Relaxed structures from a DFT study of the reaction O-H* + Si2Cl6 → O-Si(SiCl3)Cl2* + HCl (first ligand exchange; SiCl3 = trichlorosilyl) on α-cristobalite SiO2(101) with 4.9 single silanols per nm²

They can include metastable forms and reference structures, such as a clean host or a free molecule. Learned potentials proposed many of the starting structures, and made any amorphous part.

A slab (Cl6H16O64Si34), relaxed in r2SCAN+rVV10 with the first 40 atoms held:
120
Lattice="12.8567 0 0 -2.0524 12.6918 0 0 0 27.5" pbc="T T F"
H 7.08 2.814 6
H 3.353 5.987 6
H -0.375 9.16 6
H 8.755 12.333 6
H 1.73 0.184 6.474
H 10.859 3.357 6.474
H 7.132 6.53 6.474
H 3.405 9.703 6.474
O 5.86 1.102 7.332
O 2.133 4.275 7.332
O 11.262 7.448 7.332
O 7.535 10.621 7.332
Si 6.589 2.542 7.355
Si 2.862 5.715 7.355
Si -0.866 8.888 7.355
Si 8.264 12.061 7.355
Si 2.254 0.295 7.843
O 9.267 0.518 7.773
Si 11.383 3.467 7.843
O 5.539 3.691 7.773
Si 7.656 6.64 7.843
O 1.812 6.864 7.773
Si 3.929 9.813 7.843
O 10.941 10.037 7.773
O 0 2.816 7.898
O 9.129 5.989 7.898
O 5.402 9.162 7.898
O 1.675 12.335 7.898
Si 5.232 0.017 8.345
O 2.383 1.84 8.29
Si 1.505 3.19 8.345
O 11.512 5.013 8.29
Si 10.634 6.363 8.345
O 7.785 8.186 8.29
Si 6.907 9.536 8.345
O 4.058 11.358 8.29
O 7.806 2.577 8.414
O 4.078 5.75 8.414
O 0.351 8.923 8.414
O 9.481 12.096 8.414
Si 9.105 1.719 8.854
O 10.407 2.675 8.863
Si 5.378 4.893 8.852
O 6.68 5.849 8.863
Si 1.651 8.063 8.852
O 2.951 9.022 8.864
Si 10.779 11.238 8.853
O -0.774 12.192 8.864
O 5.232 0.654 9.83
O 1.525 3.837 9.819
O 10.656 7.006 9.823
O 6.929 10.18 9.823
O 1.468 7.463 10.34
O 8.914 1.151 10.355
O 5.194 4.32 10.352
O 10.575 10.673 10.353
O 0.075 2.164 11.226
O 9.197 5.349 11.241
O 5.45 8.534 11.233
Si 4.573 0.432 11.283
Si 0.845 3.59 11.255
Si 9.983 6.766 11.264
Si 6.248 9.944 11.26
O 1.732 11.709 11.283
O 3.57 1.648 11.633
O -0.187 4.787 11.584
O 8.966 7.975 11.595
O 5.24 11.16 11.589
Si 9.387 1.363 11.892
Si 5.666 4.547 11.885
Si 1.932 7.682 11.877
Si 11.048 10.88 11.889
O 10.86 0.758 12.137
O 7.134 3.933 12.146
O 3.408 7.092 12.148
O -0.341 10.258 12.117
O 5.794 6.116 12.245
O 2.035 9.256 12.215
O 9.504 2.929 12.269
O -1.683 12.442 12.274
O 5.745 0.451 12.4
Si 12.407 1.137 12.373
O 2.002 3.628 12.384
Si 8.681 4.311 12.382
O 11.143 6.787 12.392
Si 4.952 7.486 12.372
O 7.403 9.951 12.394
Si 1.203 10.627 12.372
Si -0.398 5.907 12.74
Si 8.728 9.092 12.746
Si 5.012 12.273 12.747
O 8.336 0.576 12.839
Si 3.331 2.789 12.763
O 4.607 3.78 12.837
O 0.885 6.887 12.819
O 9.993 10.096 12.835
O -0.225 1.846 13.824
O 8.91 5.002 13.841
O 5.19 8.17 13.835
O 1.413 11.235 13.871
H 0.672 1.788 14.183
O 2.955 2.137 14.202
H 9.814 4.955 14.185
O -0.748 5.177 14.152
H 6.096 8.127 14.17
O 8.385 8.364 14.161
H 2.335 11.314 14.159
O 4.66 11.545 14.159
H -0.387 4.295 14.299
H 8.756 7.488 14.316
H 5.013 10.663 14.318
H 3.514 1.465 14.604
Cl -0.733 8.748 15.134
Cl 2.569 8.769 15.696
Cl -1.013 12.364 15.935
Si 0.737 9.249 16.445
Cl 2.264 12.587 16.586
Si 0.539 11.542 16.962
Cl 0.464 8.184 18.159
Cl 0.156 11.732 18.953

A slab (Cl6H16O64Si34), relaxed in r2SCAN+rVV10 with the first 40 atoms held:
120
Lattice="12.8567 0 0 -2.0524 12.6918 0 0 0 27.5" pbc="T T F"
H 7.08 2.814 6
H 3.353 5.987 6
H -0.375 9.16 6
H 8.755 12.333 6
H 1.73 0.184 6.474
H 10.859 3.357 6.474
H 7.132 6.53 6.474
H 3.405 9.703 6.474
O 5.86 1.102 7.332
O 2.133 4.275 7.332
O 11.262 7.448 7.332
O 7.535 10.621 7.332
Si 6.589 2.542 7.355
Si 2.862 5.715 7.355
Si -0.866 8.888 7.355
Si 8.264 12.061 7.355
Si 2.254 0.295 7.843
O 9.267 0.518 7.773
Si 11.383 3.467 7.843
O 5.539 3.691 7.773
Si 7.656 6.64 7.843
O 1.812 6.864 7.773
Si 3.929 9.813 7.843
O 10.941 10.037 7.773
O 0 2.816 7.898
O 9.129 5.989 7.898
O 5.402 9.162 7.898
O 1.675 12.335 7.898
Si 5.232 0.017 8.345
O 2.383 1.84 8.29
Si 1.505 3.19 8.345
O 11.512 5.013 8.29
Si 10.634 6.363 8.345
O 7.785 8.186 8.29
Si 6.907 9.536 8.345
O 4.058 11.358 8.29
O 7.806 2.577 8.414
O 4.078 5.75 8.414
O 0.351 8.923 8.414
O 9.481 12.096 8.414
Si 9.108 1.721 8.848
O 10.407 2.678 8.863
Si 5.379 4.893 8.854
O 6.681 5.848 8.863
Si 1.65 8.065 8.853
O 2.952 9.021 8.863
Si 10.778 11.237 8.853
O -0.775 12.191 8.864
O 5.232 0.642 9.835
O 1.525 3.824 9.827
O 10.649 7.004 9.824
O 6.928 10.183 9.821
O 8.932 1.141 10.342
O 1.46 7.483 10.348
O 10.565 10.659 10.345
O 5.2 4.326 10.356
O 9.203 5.34 11.247
O 5.474 8.503 11.215
Si 4.569 0.406 11.286
O 0.079 2.157 11.252
Si 0.857 3.578 11.27
Si 9.984 6.76 11.269
Si 6.251 9.924 11.256
O 1.719 11.689 11.276
O 3.575 1.628 11.641
O -0.165 4.783 11.602
O 8.963 7.963 11.611
O 5.217 11.118 11.594
Si 9.404 1.35 11.876
Si 5.675 4.539 11.892
Si 1.935 7.691 11.883
Si 11.052 10.854 11.878
O 10.871 0.738 12.141
O 7.142 3.923 12.149
O 3.41 7.084 12.123
O -0.341 10.215 12.089
O 9.516 2.914 12.259
O 5.793 6.104 12.272
O 2.051 9.257 12.256
O -1.665 12.417 12.256
O 5.738 0.408 12.407
Si 12.421 1.107 12.383
O 2.015 3.606 12.399
Si 8.691 4.296 12.384
O 11.149 6.78 12.39
Si 4.952 7.478 12.365
O 7.404 9.95 12.388
Si 1.191 10.619 12.382
Si -0.39 5.912 12.746
Si 5.023 12.252 12.735
O 8.337 0.561 12.794
Si 3.347 2.768 12.772
O 4.62 3.762 12.839
O 0.888 6.9 12.83
Si 8.725 9.091 12.753
O 9.996 10.087 12.836
O 5.158 8.195 13.816
O -0.212 1.774 13.853
O 8.921 4.968 13.85
O 1.328 11.257 13.868
H 0.683 1.705 14.213
O 2.996 2.114 14.218
H 9.827 4.929 14.189
O -0.746 5.199 14.166
H 6.056 8.172 14.176
O 8.364 8.381 14.173
O 4.767 11.537 14.18
H 4.983 10.598 14.256
H 2.203 11.274 14.272
H -0.327 4.354 14.361
H 8.763 7.525 14.364
H 3.602 1.481 14.614
Cl 6.787 2.037 15.267
Cl 7.79 12.248 15.531
Cl 2.761 12.451 16.655
Si 6.62 0.716 16.807
Cl 5.703 9.952 16.775
Si 6.367 11.878 16.929
Cl 6.588 1.787 18.539
Cl 7.213 12.082 18.77

A slab (Cl6H16O64Si34), relaxed in r2SCAN+rVV10 with the first 40 atoms held:
120
Lattice="12.8567 0 0 -2.0524 12.6918 0 0 0 27.5" pbc="T T F"
H 7.08 2.814 6
H 3.353 5.987 6
H -0.375 9.16 6
H 8.755 12.333 6
H 1.73 0.184 6.474
H 10.859 3.357 6.474
H 7.132 6.53 6.474
H 3.405 9.703 6.474
O 5.86 1.102 7.332
O 2.133 4.275 7.332
O 11.262 7.448 7.332
O 7.535 10.621 7.332
Si 6.589 2.542 7.355
Si 2.862 5.715 7.355
Si -0.866 8.888 7.355
Si 8.264 12.061 7.355
Si 2.254 0.295 7.843
O 9.267 0.518 7.773
Si 11.383 3.467 7.843
O 5.539 3.691 7.773
Si 7.656 6.64 7.843
O 1.812 6.864 7.773
Si 3.929 9.813 7.843
O 10.941 10.037 7.773
O 0 2.816 7.898
O 9.129 5.989 7.898
O 5.402 9.162 7.898
O 1.675 12.335 7.898
Si 5.232 0.017 8.345
O 2.383 1.84 8.29
Si 1.505 3.19 8.345
O 11.512 5.013 8.29
Si 10.634 6.363 8.345
O 7.785 8.186 8.29
Si 6.907 9.536 8.345
O 4.058 11.358 8.29
O 7.806 2.577 8.414
O 4.078 5.75 8.414
O 0.351 8.923 8.414
O 9.481 12.096 8.414
Si 5.379 4.893 8.849
Si 1.652 8.064 8.849
Si 9.102 1.719 8.851
O 10.408 2.671 8.866
O 6.681 5.848 8.863
O 2.951 9.022 8.863
Si 10.779 11.238 8.856
O -0.774 12.192 8.864
O 5.238 0.653 9.828
O 1.52 3.811 9.836
O 10.671 6.995 9.828
O 6.944 10.184 9.819
O 8.87 1.159 10.348
O 5.189 4.322 10.345
O 1.477 7.461 10.338
O 10.58 10.679 10.36
O 9.265 5.281 11.232
O 5.5 8.5 11.209
Si 4.598 0.425 11.289
O 0.099 2.132 11.28
Si 0.891 3.545 11.295
Si 10.02 6.713 11.271
Si 6.279 9.918 11.259
O 1.754 11.703 11.289
O 3.596 1.636 11.645
O 8.98 7.897 11.622
O 5.257 11.112 11.609
O -0.152 4.733 11.656
Si 9.392 1.311 11.872
Si 5.697 4.531 11.868
Si 1.977 7.688 11.861
Si 11.064 10.847 11.898
O 10.863 0.671 12.007
O 7.165 3.892 12.071
O 3.448 7.079 12.113
O -0.315 10.233 12.095
O 5.846 6.096 12.242
O 2.078 9.257 12.206
O 9.536 2.868 12.305
O -1.691 12.398 12.342
O 5.785 0.428 12.386
Si 12.38 1.083 12.379
O 2.047 3.57 12.419
Si 8.705 4.252 12.359
O 11.186 6.734 12.396
Si 4.994 7.462 12.353
O 7.443 9.914 12.383
Si 1.224 10.617 12.371
Si 8.752 9.038 12.75
O 8.368 0.523 12.843
Si 3.403 2.761 12.805
O 4.651 3.786 12.837
Si -0.328 5.902 12.756
O 0.936 6.901 12.819
O 10.03 10.023 12.833
Si 5.03 12.235 12.757
O 8.882 4.962 13.821
O 5.21 8.157 13.814
O 12.546 1.699 13.871
O 1.392 11.204 13.879
H 12.417 2.641 14.02
O -0.553 5.147 14.191
H 6.112 8.121 14.163
O 8.401 8.323 14.172
H 2.293 11.418 14.163
O 4.679 11.516 14.172
O 3.312 2.118 14.28
H 9.723 4.802 14.261
H 8.719 7.422 14.297
H 4.972 10.607 14.301
H 2.62 1.478 14.475
H -0.325 5.639 14.984
Cl -0.789 8.69 15.117
Cl 2.512 8.64 15.638
Cl -0.831 12.428 15.92
Si 0.71 9.165 16.421
Cl 2.413 12.327 16.738
Si 0.597 11.45 16.993
Cl 0.424 8.043 18.104
Cl 0.091 11.574 18.963

A slab (Cl6H16O64Si34), relaxed in r2SCAN+rVV10 with the first 40 atoms held:
120
Lattice="12.8567 0 0 -2.0524 12.6918 0 0 0 27.5" pbc="T T F"
H 7.08 2.814 6
H 3.353 5.987 6
H -0.375 9.16 6
H 8.755 12.333 6
H 1.73 0.184 6.474
H 10.859 3.357 6.474
H 7.132 6.53 6.474
H 3.405 9.703 6.474
O 5.86 1.102 7.332
O 2.133 4.275 7.332
O 11.262 7.448 7.332
O 7.535 10.621 7.332
Si 6.589 2.542 7.355
Si 2.862 5.715 7.355
Si -0.866 8.888 7.355
Si 8.264 12.061 7.355
Si 2.254 0.294 7.843
O 9.266 0.518 7.774
Si 11.383 3.467 7.843
O 5.539 3.691 7.774
Si 7.656 6.64 7.843
O 1.812 6.864 7.774
Si 3.929 9.813 7.843
O 10.942 10.037 7.774
O 0 2.816 7.898
O 9.129 5.989 7.898
O 5.402 9.162 7.898
O 1.675 12.335 7.898
Si 5.232 0.017 8.345
O 2.383 1.84 8.29
Si 1.505 3.19 8.345
O 11.512 5.013 8.29
Si 10.634 6.363 8.345
O 7.785 8.186 8.29
Si 6.907 9.536 8.345
O 4.058 11.358 8.29
O 7.806 2.577 8.414
O 4.078 5.75 8.414
O 0.351 8.923 8.414
O 9.48 12.096 8.414
Si 9.106 1.717 8.852
O 10.405 2.676 8.864
Si 5.377 4.893 8.853
O 6.681 5.846 8.864
Si 1.651 8.065 8.853
O 2.953 9.021 8.864
Si 10.781 11.239 8.852
O -0.775 12.195 8.863
O 5.251 0.661 9.823
O 1.525 3.836 9.822
O 10.636 7.003 9.828
O 6.925 10.185 9.82
O 8.926 1.118 10.341
O 5.173 4.326 10.352
O 1.463 7.493 10.354
O 10.598 10.664 10.351
O 0.045 2.198 11.239
O 5.469 8.522 11.232
O 1.737 11.706 11.25
Si 4.579 0.429 11.266
Si 0.844 3.606 11.261
O 9.184 5.372 11.281
Si 9.974 6.786 11.28
Si 6.245 9.945 11.257
O 3.566 1.643 11.595
O -0.162 4.826 11.587
O 8.972 8.002 11.627
O 5.22 11.148 11.588
Si 9.39 1.344 11.877
Si 5.648 4.539 11.886
Si 1.935 7.712 11.889
Si 11.071 10.894 11.884
O 7.116 3.916 12.117
O 3.406 7.105 12.144
O 10.864 0.752 12.155
O 9.494 2.918 12.208
O -0.32 10.28 12.152
O -1.66 12.465 12.234
O 5.777 6.103 12.263
O 2.053 9.28 12.254
O 5.741 0.453 12.393
Si 12.41 1.143 12.375
O 2 3.618 12.393
Si 8.66 4.287 12.369
O 11.144 6.806 12.399
Si 4.954 7.487 12.376
O 7.404 9.98 12.385
Si 1.227 10.659 12.385
Si 3.326 2.761 12.744
Si -0.392 5.938 12.745
Si 5.005 12.268 12.741
O 8.34 0.556 12.822
O 4.593 3.762 12.836
O 0.88 6.932 12.838
Si 8.733 9.14 12.761
O 10.008 10.132 12.836
O -0.202 1.813 13.841
O 5.184 8.183 13.831
O 8.871 4.892 13.869
O 1.461 11.333 13.85
H 0.708 1.774 14.168
O 2.974 2.041 14.163
H 9.794 4.968 14.155
O -0.749 5.213 14.158
H 6.086 8.133 14.18
O 8.359 8.482 14.198
H 2.368 11.294 14.186
O 4.651 11.547 14.158
H -0.358 4.353 14.344
H 5.048 10.687 14.336
H 3.394 1.198 14.361
H 8.913 7.799 14.589
Cl 6.721 2.41 15.128
Cl 10.023 2.421 15.692
Cl 6.442 6.016 15.951
Si 8.192 2.901 16.441
Cl 9.721 6.239 16.587
Si 7.999 5.192 16.968
Cl 7.914 1.829 18.15
Cl 7.626 5.375 18.961

A slab (Cl5H15O64Si34), relaxed in r2SCAN+rVV10 with the first 40 atoms held:
118
Lattice="12.8567 0 0 -2.0524 12.6918 0 0 0 27.5" pbc="T T F"
H 7.08 2.814 6
H 3.353 5.987 6
H -0.375 9.16 6
H 8.755 12.333 6
H 1.73 0.184 6.474
H 10.859 3.357 6.474
H 7.132 6.53 6.474
H 3.405 9.703 6.474
O 5.86 1.102 7.332
O 2.133 4.275 7.332
O 11.262 7.448 7.332
O 7.535 10.621 7.332
Si 6.589 2.542 7.355
Si 2.862 5.715 7.355
Si -0.866 8.888 7.355
Si 8.264 12.061 7.355
Si 2.254 0.295 7.843
O 9.267 0.518 7.773
Si 11.383 3.467 7.843
O 5.539 3.691 7.773
Si 7.656 6.64 7.843
O 1.812 6.864 7.773
Si 3.929 9.813 7.843
O 10.941 10.037 7.773
O 0 2.816 7.898
O 9.129 5.989 7.898
O 5.402 9.162 7.898
O 1.675 12.335 7.898
Si 5.232 0.017 8.345
O 2.383 1.84 8.29
Si 1.505 3.19 8.345
O 11.512 5.013 8.29
Si 10.634 6.363 8.345
O 7.785 8.186 8.29
Si 6.907 9.536 8.345
O 4.058 11.358 8.29
O 7.806 2.577 8.414
O 4.078 5.75 8.414
O 0.351 8.923 8.414
O 9.481 12.096 8.414
Si 9.109 1.723 8.847
O 10.409 2.679 8.863
Si 5.378 4.892 8.854
O 6.679 5.847 8.863
Si 1.648 8.065 8.855
O 2.953 9.02 8.864
Si 10.778 11.237 8.851
O -0.774 12.191 8.864
O 5.245 0.637 9.834
O 1.532 3.833 9.823
O 10.664 7.012 9.819
O 6.917 10.157 9.835
O 8.944 1.154 10.349
O 5.19 4.31 10.35
O 10.556 10.666 10.345
O 1.443 7.505 10.356
O 0.114 2.15 11.244
O 9.184 5.365 11.218
Si 4.582 0.399 11.282
Si 0.872 3.581 11.268
Si 9.985 6.772 11.256
O 5.469 8.527 11.309
Si 6.268 9.932 11.292
O 1.732 11.682 11.281
O 3.578 1.617 11.618
O -0.164 4.772 11.604
O 8.977 7.985 11.588
O 5.266 11.162 11.611
Si 9.436 1.396 11.873
Si 5.673 4.526 11.882
Si 1.925 7.68 11.894
Si 11.061 10.852 11.872
O -0.329 10.207 12.05
O 10.893 0.768 12.144
O 7.148 3.916 12.118
O 3.395 7.056 12.096
O 9.551 2.962 12.237
O 5.785 6.09 12.253
O 2.04 9.239 12.317
O -1.649 12.414 12.26
O 5.753 0.417 12.4
Si 12.449 1.112 12.383
O 2.035 3.615 12.393
Si 8.687 4.321 12.361
O 11.143 6.768 12.386
Si 4.928 7.453 12.405
O 7.436 9.959 12.41
Si 1.197 10.613 12.378
Si -0.4 5.898 12.747
Si 5.062 12.31 12.723
O 8.36 0.637 12.813
Si 3.353 2.75 12.755
O 4.632 3.736 12.838
O 0.877 6.887 12.838
Si 8.753 9.084 12.76
O 10.022 10.086 12.845
O -0.171 1.789 13.847
O 8.904 5.012 13.821
O 1.365 11.335 13.829
O 5.038 8.061 13.9
H 0.736 1.75 14.183
O 2.996 2.045 14.179
H 9.796 4.937 14.189
O -0.76 5.179 14.163
O 8.445 8.339 14.169
O 4.903 11.605 14.175
H -0.364 4.321 14.344
H 8.717 7.418 14.258
H 5.913 8.255 14.257
H 3.447 1.222 14.395
H 1.785 10.849 14.543
Cl 6.622 2.476 15.33
Cl 9.827 1.628 15.694
Si 5.223 11.74 15.745
Si 7.92 1.226 16.29
Cl 6.656 10.401 16.276
Cl 3.486 11.311 16.746
Cl 7.784 1.512 18.3

A slab (Cl5H15O64Si34), relaxed in r2SCAN+rVV10 with the first 40 atoms held:
118
Lattice="12.8567 0 0 -2.0524 12.6918 0 0 0 27.5" pbc="T T F"
H 7.08 2.814 6
H 3.353 5.987 6
H -0.375 9.16 6
H 8.755 12.333 6
H 1.73 0.184 6.474
H 10.859 3.357 6.474
H 7.132 6.53 6.474
H 3.405 9.703 6.474
O 5.86 1.102 7.332
O 2.133 4.275 7.332
O 11.262 7.448 7.332
O 7.535 10.621 7.332
Si 6.589 2.542 7.355
Si 2.862 5.715 7.355
Si -0.866 8.888 7.355
Si 8.264 12.061 7.355
Si 2.254 0.295 7.843
O 9.267 0.518 7.773
Si 11.383 3.467 7.843
O 5.539 3.691 7.773
Si 7.656 6.64 7.843
O 1.812 6.864 7.773
Si 3.929 9.813 7.843
O 10.941 10.037 7.773
O 0 2.816 7.898
O 9.129 5.989 7.898
O 5.402 9.162 7.898
O 1.675 12.335 7.898
Si 5.232 0.017 8.345
O 2.383 1.84 8.29
Si 1.505 3.19 8.345
O 11.512 5.013 8.29
Si 10.634 6.363 8.345
O 7.785 8.186 8.29
Si 6.907 9.536 8.345
O 4.058 11.358 8.29
O 7.806 2.577 8.414
O 4.078 5.75 8.414
O 0.351 8.923 8.414
O 9.481 12.096 8.414
Si 9.108 1.723 8.848
Si 5.373 4.891 8.849
O 10.408 2.678 8.864
O 6.68 5.841 8.866
Si 1.651 8.066 8.853
O 2.953 9.022 8.863
Si 10.778 11.238 8.852
O -0.773 12.19 8.864
O 5.265 0.644 9.829
O 1.531 3.836 9.822
O 10.671 6.977 9.836
O 6.926 10.158 9.835
O 5.134 4.301 10.333
O 10.562 10.671 10.349
O 8.934 1.16 10.352
O 1.465 7.509 10.356
O 0.13 2.145 11.242
O 1.759 11.667 11.249
Si 4.604 0.385 11.272
Si 0.889 3.577 11.275
O 9.205 5.355 11.293
Si 10.035 6.747 11.298
O 5.54 8.473 11.299
Si 6.299 9.899 11.297
O 3.588 1.586 11.616
O -0.144 4.762 11.635
O 9.036 7.973 11.621
O 5.268 11.101 11.637
Si 9.436 1.373 11.875
Si 5.663 4.474 11.851
Si 1.965 7.688 11.887
Si 11.083 10.857 11.871
O 7.133 3.819 11.982
O -0.306 10.208 12.032
O 10.902 0.752 12.112
O 3.436 7.06 12.083
O 9.527 2.929 12.294
O 5.809 6.029 12.252
O 2.079 9.249 12.309
O -1.63 12.418 12.265
O 5.776 0.391 12.39
Si 12.452 1.109 12.373
O 2.064 3.594 12.385
Si 8.637 4.277 12.352
O 11.191 6.731 12.423
Si 4.978 7.41 12.396
O 7.472 9.944 12.409
Si 1.221 10.612 12.356
Si 5.072 12.269 12.727
O 8.382 0.581 12.815
Si 3.364 2.713 12.759
O 4.653 3.689 12.842
Si -0.327 5.888 12.795
O 0.919 6.915 12.836
Si 8.793 9.084 12.774
O 10.055 10.093 12.857
O -0.223 1.792 13.842
O 8.747 4.999 13.809
O 1.386 11.36 13.797
O 5.111 8.02 13.89
H 0.68 1.842 14.182
O 3.016 1.992 14.176
H 5.995 8.191 14.234
O 8.474 8.357 14.192
O 4.895 11.593 14.192
H 3.362 1.102 14.311
H 12.154 4.276 14.291
O -0.455 5.205 14.252
H 8.856 7.485 14.334
H 1.762 10.868 14.531
H 8.475 4.48 14.572
Cl 6.746 2.537 15.326
Cl 9.899 1.569 15.695
Si 5.215 11.744 15.757
Si 7.986 1.212 16.291
Cl 6.627 10.397 16.32
Cl 3.474 11.387 16.773
Cl 7.844 1.518 18.296

A slab (Cl5H15O64Si34), relaxed in r2SCAN+rVV10 with the first 40 atoms held:
118
Lattice="12.8567 0 0 -2.0524 12.6918 0 0 0 27.5" pbc="T T F"
H 7.08 2.814 6
H 3.353 5.987 6
H -0.375 9.16 6
H 8.755 12.333 6
H 1.73 0.184 6.474
H 10.859 3.357 6.474
H 7.132 6.53 6.474
H 3.405 9.703 6.474
O 5.86 1.102 7.332
O 2.133 4.275 7.332
O 11.262 7.448 7.332
O 7.535 10.621 7.332
Si 6.589 2.542 7.355
Si 2.862 5.715 7.355
Si -0.866 8.888 7.355
Si 8.264 12.061 7.355
Si 2.254 0.295 7.843
O 9.267 0.518 7.773
Si 11.383 3.467 7.843
O 5.539 3.691 7.773
Si 7.656 6.64 7.843
O 1.812 6.864 7.773
Si 3.929 9.813 7.843
O 10.941 10.037 7.773
O 0 2.816 7.898
O 9.129 5.989 7.898
O 5.402 9.162 7.898
O 1.675 12.335 7.898
Si 5.232 0.017 8.345
O 2.383 1.84 8.29
Si 1.505 3.19 8.345
O 11.512 5.013 8.29
Si 10.634 6.363 8.345
O 7.785 8.186 8.29
Si 6.907 9.536 8.345
O 4.058 11.358 8.29
O 7.806 2.577 8.414
O 4.078 5.75 8.414
O 0.351 8.923 8.414
O 9.481 12.096 8.414
Si 10.775 11.238 8.849
Si 9.107 1.72 8.852
O 10.408 2.676 8.863
Si 5.379 4.894 8.853
O 6.681 5.849 8.863
Si 1.65 8.064 8.852
O 2.951 9.022 8.864
O -0.772 12.186 8.867
O 5.233 0.623 9.845
O 1.532 3.828 9.824
O 10.668 7.01 9.82
O 6.941 10.181 9.819
O 1.462 7.485 10.35
O 10.533 10.664 10.339
O 8.919 1.155 10.352
O 5.198 4.331 10.357
O 0.118 2.125 11.231
O 9.228 5.326 11.219
O 5.462 8.526 11.216
Si 4.611 0.415 11.32
Si 0.871 3.558 11.266
Si 10.002 6.748 11.26
Si 6.263 9.936 11.256
O 1.741 11.703 11.343
O -0.17 4.746 11.606
O 8.973 7.943 11.599
O 5.257 11.15 11.587
O 3.618 1.639 11.665
Si 9.411 1.357 11.884
Si 5.689 4.556 11.885
Si 1.935 7.672 11.887
Si 11.033 10.838 11.866
O -0.355 10.184 12.02
O 10.885 0.739 12.102
O 7.157 3.936 12.128
O 3.417 7.087 12.125
O 9.533 2.921 12.271
O 5.811 6.124 12.256
O 2.028 9.238 12.282
O -1.665 12.393 12.274
O 5.785 0.415 12.428
Si 12.431 1.095 12.368
O 2.031 3.598 12.39
Si 8.706 4.302 12.369
O 11.164 6.762 12.386
Si 4.958 7.49 12.363
O 7.42 9.93 12.386
Si 1.165 10.593 12.357
Si -0.385 5.879 12.745
O 8.367 0.58 12.835
Si 3.373 2.789 12.785
O 4.64 3.791 12.848
O 0.899 6.859 12.825
Si 8.732 9.059 12.75
O 10.006 10.055 12.839
Si 5.065 12.246 12.771
O -0.216 1.794 13.825
O 8.928 5.009 13.822
O 5.164 8.197 13.819
O 1.281 11.212 13.862
H 0.642 1.654 14.246
O 3.029 2.154 14.237
H 9.826 4.955 14.177
O -0.738 5.169 14.168
H 6.063 8.169 14.174
O 8.38 8.327 14.16
H 4.94 10.545 14.222
O 4.872 11.506 14.195
H -0.368 4.294 14.327
H 8.713 7.431 14.289
H 3.728 1.75 14.764
Si 0.798 10.94 15.375
Cl 0.433 8.956 15.658
Cl -0.918 11.987 15.737
Cl 5.232 0.772 16.353
Si 2.412 11.642 16.909
Cl 3.909 10.282 17.079
Cl 1.522 11.862 18.726

A slab (Cl5H15O64Si34), relaxed in r2SCAN+rVV10 with the first 40 atoms held:
118
Lattice="12.8567 0 0 -2.0524 12.6918 0 0 0 27.5" pbc="T T F"
H 7.08 2.814 6
H 3.353 5.987 6
H -0.375 9.16 6
H 8.755 12.333 6
H 1.73 0.184 6.474
H 10.859 3.357 6.474
H 7.132 6.53 6.474
H 3.405 9.703 6.474
O 5.86 1.102 7.332
O 2.133 4.275 7.332
O 11.262 7.448 7.332
O 7.535 10.621 7.332
Si 6.589 2.542 7.355
Si 2.862 5.715 7.355
Si -0.866 8.888 7.355
Si 8.264 12.061 7.355
Si 2.254 0.294 7.843
O 9.266 0.518 7.774
Si 11.383 3.467 7.843
O 5.539 3.691 7.774
Si 7.656 6.64 7.843
O 1.812 6.864 7.774
Si 3.929 9.813 7.843
O 10.942 10.037 7.774
O 0 2.816 7.898
O 9.129 5.989 7.898
O 5.402 9.162 7.898
O 1.675 12.335 7.898
Si 5.232 0.017 8.345
O 2.383 1.84 8.29
Si 1.505 3.19 8.345
O 11.512 5.013 8.29
Si 10.634 6.363 8.345
O 7.785 8.186 8.29
Si 6.907 9.536 8.345
O 4.058 11.358 8.29
O 7.806 2.577 8.414
O 4.078 5.75 8.414
O 0.351 8.923 8.414
O 9.48 12.096 8.414
Si 9.109 1.722 8.848
O 10.409 2.678 8.863
Si 5.378 4.892 8.853
O 6.679 5.848 8.863
Si 1.649 8.066 8.855
O 2.953 9.02 8.865
Si 10.777 11.237 8.852
O -0.774 12.19 8.865
O 5.246 0.637 9.835
O 1.531 3.833 9.823
O 10.666 7.015 9.817
O 6.916 10.16 9.834
O 5.19 4.309 10.349
O 10.553 10.665 10.344
O 8.945 1.154 10.35
O 1.447 7.505 10.356
O 0.11 2.152 11.247
O 9.182 5.368 11.215
Si 4.581 0.403 11.283
Si 0.87 3.582 11.268
Si 9.984 6.774 11.253
O 5.464 8.533 11.306
Si 6.266 9.936 11.291
O 1.727 11.689 11.282
O 3.581 1.625 11.616
O -0.162 4.777 11.604
O 8.975 7.987 11.584
O 5.266 11.167 11.613
Si 9.435 1.4 11.874
Si 5.674 4.53 11.88
Si 1.926 7.685 11.894
Si 11.058 10.851 11.871
O -0.333 10.207 12.047
O 7.148 3.92 12.121
O 3.395 7.063 12.107
O 10.891 0.77 12.151
O 9.55 2.966 12.235
O 5.785 6.095 12.244
O 2.038 9.245 12.312
O -1.653 12.413 12.257
O 5.751 0.419 12.403
Si 12.448 1.113 12.385
O 2.033 3.617 12.394
Si 8.688 4.325 12.359
O 11.141 6.771 12.384
Si 4.931 7.458 12.405
O 7.435 9.961 12.408
Si 1.192 10.617 12.376
Si -0.401 5.903 12.746
Si 5.062 12.314 12.726
O 8.357 0.644 12.813
Si 3.354 2.756 12.756
O 4.63 3.744 12.837
O 0.875 6.893 12.837
Si 8.75 9.084 12.758
O 10.019 10.084 12.844
O 8.909 5.02 13.818
O 1.359 11.338 13.828
O -0.166 1.784 13.85
O 5.058 8.064 13.9
H 0.743 1.747 14.18
O 2.998 2.053 14.181
H 9.804 4.954 14.178
O -0.767 5.19 14.164
H 8.704 7.411 14.247
H 5.938 8.245 14.248
O 8.438 8.334 14.164
O 4.906 11.613 14.18
H 3.472 1.249 14.418
H -0.353 4.345 14.365
H 1.758 10.843 14.547
Cl 6.637 2.497 15.316
Cl 9.842 1.645 15.678
Si 5.231 11.761 15.747
Si 7.935 1.25 16.278
Cl 6.662 10.423 16.286
Cl 3.498 11.357 16.763
Cl 7.801 1.544 18.287
